Relaxed structures: Pmc21 ScAlN2(010) [wurtzite (10-10)] on I4/mmm Ca2ZnN2(001)

3 cells of ScAlN2(010) on 4 of Ca2ZnN2(001), with [001] along [1-10]; the film is strained by +2.1% and +1.1% in the plane and −1.6% along its normal. The learned potential PET-MAD placed the film on the substrate, for up to three pairs of terminations. DFT then relaxed up to 6 Å on each side of the interface, with the rest of the substrate held and the rest of the film rigid, and the same atoms of each slab alone.

The interface (24 Al, 32 Ca, 80 N, 24 Sc and 16 Zn atoms), relaxed in r2SCAN+rVV10:
176
Lattice="3.5633 3.5633 0 -7.1265 7.1265 0 0 0 60.48" pbc="T T F"
Ca 0.001 0.002 7.069
Ca -3.562 3.565 7.069
Ca 0.001 3.565 7.069
Ca -3.562 7.128 7.069
N -1.784 1.784 7.311
N 1.78 1.784 7.311
N -5.347 5.347 7.311
N -1.784 5.347 7.311
Zn -1.78 1.784 9.138
Zn 1.783 1.784 9.138
Zn -5.344 5.347 9.138
Zn -1.78 5.347 9.138
N -1.779 1.78 10.958
N -5.343 5.343 10.958
N -1.779 5.343 10.958
N -5.343 8.906 10.958
Ca 0 -0.001 11.16
Ca -3.563 3.562 11.16
Ca 0 3.562 11.16
Ca -3.563 7.126 11.16
Ca -1.782 1.782 13.327
Ca 1.782 1.782 13.327
Ca -5.345 5.345 13.327
Ca -1.782 5.345 13.327
N 0 0 13.54
N -3.563 3.563 13.54
N 0 3.563 13.54
N -3.563 7.127 13.54
Zn 0 0 15.366
Zn -3.563 3.563 15.366
Zn 0 3.563 15.366
Zn -3.563 7.127 15.366
N 0 0 17.192
N -3.563 3.563 17.192
N 0 3.563 17.192
N -3.563 7.127 17.192
Ca -1.782 1.782 17.405
Ca 1.782 1.782 17.405
Ca -5.345 5.345 17.405
Ca -1.782 5.345 17.405
Ca 0 0 19.592
Ca -3.563 3.563 19.592
Ca 0 3.563 19.592
Ca -3.563 7.127 19.592
N -1.782 1.782 19.804
N 1.782 1.782 19.804
N -5.345 5.345 19.804
N -1.782 5.345 19.804
Zn -1.782 1.782 21.631
Zn 1.782 1.782 21.631
Zn -5.345 5.345 21.631
Zn -1.782 5.345 21.631
N -1.782 1.782 23.457
N 1.782 1.782 23.457
N -5.345 5.345 23.457
N -1.782 5.345 23.457
Ca 0 0 23.67
Ca -3.563 3.563 23.67
Ca 0 3.563 23.67
Ca -3.563 7.127 23.67
Ca -1.799 5.346 25.862
Ca 1.778 5.342 25.864
N -0.012 7.137 25.9
Ca -5.344 8.892 25.863
N -3.552 10.678 25.901
Ca -5.345 5.346 25.954
N -0.007 3.558 26.226
N -3.564 7.126 26.472
Zn 3.516 3.541 27.707
Zn -0.028 7.08 27.706
Zn -0.012 3.554 28.048
Zn -3.561 7.14 28.32
N 3.448 3.543 29.472
N -0.036 7.02 29.471
Ca 1.661 1.785 29.704
Ca -1.789 5.227 29.697
N -0.042 3.529 29.949
Ca 1.735 5.303 30.053
N -3.593 7.124 30.274
Ca -1.795 8.894 30.432
Sc -0.097 3.428 32.212
N -1.584 1.937 32.363
Sc -4.723 8.055 32.426
N -4.005 4.409 32.478
Sc -2.58 5.91 32.459
N -6.233 6.633 32.469
N 1.518 2.606 33.248
Al 2.875 3.973 33.192
Al 0.46 6.39 33.204
N -0.905 5.033 33.27
Al -1.887 8.758 33.442
N -3.228 7.419 33.579
N -0.29 0.859 34.992
N -2.654 3.226 35.001
Al 1.039 2.196 35.076
Al -1.316 4.552 35.09
N -5.024 5.62 35.194
Al -3.707 6.94 35.298
N 0.179 3.689 35.995
Sc 1.708 5.22 36.053
N -2.17 6.034 36.063
Sc -0.645 7.56 36.112
N -4.611 8.475 36.062
Sc -3.085 9.999 36.111
Sc -0.078 3.436 38.148
Sc -2.453 5.811 38.148
Sc -4.829 8.187 38.148
N -1.61 1.906 38.188
N -3.985 4.282 38.188
N -6.361 6.657 38.188
Al 2.835 3.971 39.088
Al 0.46 6.347 39.088
Al -1.916 8.722 39.088
N 1.505 2.643 39.204
N -0.871 5.018 39.204
N -3.246 7.394 39.204
N -0.276 0.862 40.848
N -2.652 3.237 40.848
N -5.027 5.612 40.848
Al 1.055 2.19 40.965
Al -1.32 4.565 40.965
Al -3.696 6.941 40.965
N 0.171 3.688 41.865
Sc 1.705 5.219 41.905
N -2.204 6.063 41.865
Sc -0.671 7.594 41.905
N -4.58 8.439 41.865
Sc -3.046 9.97 41.905
N -1.61 1.906 44.011
Sc -0.078 3.436 43.972
N -3.985 4.282 44.011
Sc -2.453 5.811 43.972
N -6.361 6.657 44.011
Sc -4.829 8.187 43.972
Al 2.835 3.971 44.912
Al 0.46 6.347 44.912
Al -1.916 8.722 44.912
N 1.505 2.643 45.028
N -0.871 5.018 45.028
N -3.246 7.394 45.028
N -0.276 0.862 46.672
N -2.652 3.237 46.672
N -5.027 5.612 46.672
Al 1.055 2.19 46.789
Al -1.32 4.565 46.789
Al -3.696 6.941 46.789
N 0.171 3.688 47.689
Sc 1.705 5.219 47.729
N -2.204 6.063 47.689
Sc -0.671 7.594 47.729
N -4.58 8.439 47.689
Sc -3.046 9.97 47.729
N -1.609 1.909 49.831
Sc -0.077 3.44 49.789
N -3.985 4.285 49.831
Sc -2.453 5.815 49.789
N -6.36 6.66 49.831
Sc -4.828 8.191 49.789
Al 2.833 3.977 50.702
Al 0.458 6.352 50.702
Al -1.917 8.728 50.702
N 1.509 2.652 50.816
N -0.866 5.028 50.816
N -3.242 7.403 50.816
N -0.266 0.873 52.481
N -2.642 3.249 52.481
N -5.017 5.624 52.481
Al 1.093 2.233 52.622
Al -1.282 4.609 52.622
Al -3.658 6.985 52.622
N 0.24 3.755 53.418
Sc 1.672 5.188 53.433
N -2.135 6.13 53.418
Sc -0.704 7.563 53.433
N -4.511 8.506 53.418
Sc -3.079 9.939 53.433

The strained slab of Pmc21 ScAlN2(010) [wurtzite (10-10)] alone (24 Al, 48 N and 24 Sc atoms), relaxed in r2SCAN+rVV10:
96
Lattice="3.5633 3.5633 0 -7.1265 7.1265 0 0 0 34.56" pbc="T T F"
N -1.546 1.969 6.803
Sc -0.113 3.402 6.756
N -3.921 4.345 6.802
Sc -2.489 5.777 6.756
N -6.297 6.72 6.802
Sc -4.864 8.153 6.756
Al 2.862 4.002 7.595
Al 0.487 6.377 7.595
Al -1.889 8.752 7.595
N 1.499 2.638 7.724
N -0.877 5.013 7.724
N -3.252 7.389 7.724
N -0.287 0.852 9.402
N -2.662 3.228 9.401
N -5.038 5.603 9.402
Al 1.04 2.179 9.51
Al -1.336 4.554 9.51
Al -3.711 6.93 9.51
N 0.168 3.682 10.387
Sc 1.696 5.211 10.43
N -2.208 6.058 10.387
Sc -0.679 7.587 10.43
N -4.583 8.433 10.387
Sc -3.054 9.962 10.43
N -1.617 1.898 12.53
Sc -0.085 3.427 12.49
N -3.992 4.273 12.53
Sc -2.46 5.803 12.49
N -6.368 6.649 12.53
Sc -4.836 8.178 12.49
Al 2.829 3.962 13.43
Al 0.453 6.338 13.43
Al -1.922 8.713 13.43
N 1.498 2.634 13.546
N -0.877 5.009 13.546
N -3.253 7.385 13.546
N -0.283 0.853 15.19
N -2.658 3.228 15.19
N -5.034 5.604 15.19
Al 1.048 2.181 15.307
Al -1.327 4.557 15.307
Al -3.703 6.932 15.307
N 0.164 3.679 16.207
Sc 1.698 5.21 16.247
N -2.211 6.055 16.207
Sc -0.677 7.585 16.247
N -4.587 8.43 16.207
Sc -3.053 9.961 16.247
Sc -0.085 3.427 18.314
Sc -2.46 5.803 18.314
Sc -4.836 8.178 18.314
N -1.617 1.898 18.353
N -3.992 4.273 18.353
N -6.368 6.649 18.353
Al 2.829 3.962 19.254
Al 0.453 6.338 19.254
Al -1.922 8.713 19.254
N 1.498 2.634 19.369
N -0.877 5.009 19.369
N -3.253 7.385 19.369
N -0.283 0.853 21.014
N -2.658 3.228 21.014
N -5.034 5.604 21.014
Al 1.048 2.181 21.131
Al -1.327 4.557 21.131
Al -3.703 6.932 21.131
N 0.164 3.679 22.031
N -2.211 6.055 22.031
N -4.587 8.43 22.031
Sc 1.698 5.21 22.07
Sc -0.677 7.585 22.07
Sc -3.053 9.961 22.07
Sc -0.084 3.431 24.131
Sc -2.46 5.806 24.131
Sc -4.835 8.182 24.131
N -1.616 1.901 24.173
N -3.991 4.276 24.173
N -6.367 6.652 24.173
Al 2.827 3.968 25.044
Al 0.451 6.343 25.044
Al -1.924 8.719 25.044
N 1.502 2.643 25.158
N -0.873 5.019 25.158
N -3.249 7.394 25.158
N -0.273 0.865 26.823
N -2.649 3.24 26.823
N -5.024 5.616 26.823
Al 1.086 2.225 26.964
Al -1.289 4.6 26.964
Al -3.665 6.976 26.964
N 0.234 3.746 27.76
Sc 1.665 5.179 27.775
N -2.142 6.122 27.76
Sc -0.711 7.554 27.775
N -4.517 8.497 27.76
Sc -3.086 9.93 27.775
